Relaxed structures: Fm-3m KCl(100) on Pnma MgB4(101)

2 cells of KCl(100) on 1 of MgB4(101), with [011] along [010]; the film is strained by +4.2% and −0.8% in the plane and −0.2% along its normal. The learned potential PET-MAD placed the film on the substrate, for up to three pairs of terminations. DFT then relaxed up to 6 Å on each side of the interface, with the rest of the substrate held and the rest of the film rigid, and the same atoms of each slab alone.

The interface (80 B, 12 Cl, 12 K and 20 Mg atoms), relaxed in r2SCAN+rVV10:
124
Lattice="4.3772 0 0 0 9.1951 0 0 0 53.76" pbc="T T F"
Mg 1.054 3.664 7.292
B 1.095 1.339 7.377
Mg 3.278 8.069 7.401
B 2.468 0.978 8.11
B 4.099 0.983 8.108
B 3.278 4.794 8.064
B 1.091 7.323 8.317
B 1.093 9.064 8.539
B 2.433 6.303 8.601
B 4.125 6.303 8.606
B 0.247 4.694 9.272
B 1.932 4.689 9.26
B 3.283 1.929 9.438
B 3.279 3.665 9.497
B 1.092 6.197 9.828
B 0.256 0.793 9.86
B 1.936 0.791 9.858
Mg 3.284 7.725 10.428
Mg 1.097 2.892 10.705
B 3.284 0.847 10.888
B 1.094 6.79 11.474
Mg 3.286 4.773 11.583
Mg 1.094 9.086 11.99
B 3.283 1.475 12.503
B 2.443 6.842 12.519
B 4.123 6.842 12.519
B 1.094 3.997 12.824
B 1.094 5.732 12.963
B 2.443 2.99 13.071
B 4.123 2.99 13.071
B 0.254 1.376 13.694
B 1.934 1.376 13.694
B 3.283 7.829 13.802
B 3.283 0.369 13.94
B 0.254 6.719 14.245
B 1.934 6.719 14.245
B 1.094 2.891 14.261
Mg 3.283 4.475 14.774
Mg 1.094 8.783 15.166
B 3.283 6.778 15.28
B 1.094 3.532 15.88
Mg 3.283 1.527 15.994
Mg 1.094 5.835 16.386
B 2.443 3.591 16.915
B 4.123 3.591 16.915
B 3.283 7.419 16.899
B 1.094 0.746 17.22
B 1.094 2.482 17.359
B 2.443 8.934 17.467
B 4.123 8.934 17.467
B 0.254 7.32 18.09
B 1.934 7.32 18.09
B 3.283 4.578 18.198
B 3.283 6.313 18.336
B 0.254 3.468 18.641
B 1.934 3.468 18.641
B 1.094 8.835 18.657
Mg 3.283 1.224 19.17
Mg 1.094 5.532 19.562
B 3.283 3.527 19.676
B 1.094 0.281 20.276
Mg 3.283 7.471 20.39
Mg 1.094 2.584 20.782
B 2.443 0.34 21.311
B 4.123 0.34 21.311
B 3.283 4.168 21.295
B 1.094 6.69 21.616
B 1.094 8.426 21.755
B 2.443 5.683 21.863
B 4.123 5.683 21.863
B 0.254 4.069 22.485
B 1.934 4.069 22.485
B 3.283 1.327 22.594
B 3.283 3.062 22.732
B 0.254 0.217 23.037
B 1.934 0.217 23.037
B 1.094 5.584 23.053
Mg 3.284 7.155 23.549
Mg 1.094 2.28 23.978
B 3.283 0.25 24.081
B 1.095 6.236 24.649
Mg 3.283 4.094 24.953
Mg 1.095 8.581 25.166
B 3.283 0.827 25.734
B 2.447 6.268 25.662
B 4.12 6.268 25.662
B 1.095 3.367 26.042
B 1.095 5.127 26.123
B 2.453 2.372 26.34
B 4.114 2.372 26.34
B 0.247 0.776 26.925
B 1.943 0.776 26.925
B 3.283 7.2 26.997
B 3.283 8.946 27.246
B 0.272 6.147 27.39
B 1.917 6.147 27.39
B 1.095 2.267 27.494
B 3.283 5.672 28.152
Mg 1.095 8.308 28.274
Mg 1.097 4.218 28.594
K 3.285 1.737 29.834
Cl 1.099 8.516 30.68
Cl 1.099 4.155 31.061
K 3.288 6.314 31.134
Cl 3.313 1.663 34.018
K 1.124 8.656 34.033
K 1.125 3.909 34.095
Cl 3.314 6.318 34.106
K 3.317 1.684 37.164
Cl 1.128 3.982 37.164
K 3.317 6.281 37.164
Cl 1.128 8.58 37.164
Cl 3.317 1.684 40.278
K 1.128 3.982 40.278
Cl 3.317 6.281 40.278
K 1.128 8.58 40.278
K 3.328 1.692 43.395
Cl 1.122 3.981 43.393
K 3.328 6.289 43.395
Cl 1.122 8.578 43.393
Cl 3.316 1.681 46.505
K 1.129 3.982 46.485
Cl 3.316 6.279 46.505
K 1.129 8.58 46.485

The strained slab of Fm-3m KCl(100) alone (12 Cl and 12 K atoms), relaxed in r2SCAN+rVV10:
24
Lattice="4.3772 0 0 0 9.1951 0 0 0 28.8" pbc="T T F"
K 3.334 1.667 6.65
Cl 1.141 3.961 6.641
K 3.33 6.256 6.648
Cl 1.14 8.565 6.617
Cl 3.322 1.666 9.73
K 1.134 3.966 9.735
Cl 3.322 6.266 9.731
K 1.135 8.56 9.724
K 3.327 1.664 12.842
Cl 1.139 3.963 12.842
K 3.327 6.262 12.842
Cl 1.139 8.56 12.842
Cl 3.327 1.664 15.956
K 1.139 3.963 15.956
Cl 3.327 6.262 15.956
K 1.139 8.56 15.956
K 3.338 1.672 19.073
Cl 1.133 3.961 19.071
K 3.338 6.27 19.073
Cl 1.133 8.559 19.071
Cl 3.326 1.661 22.183
K 1.139 3.962 22.164
Cl 3.326 6.259 22.183
K 1.139 8.56 22.164
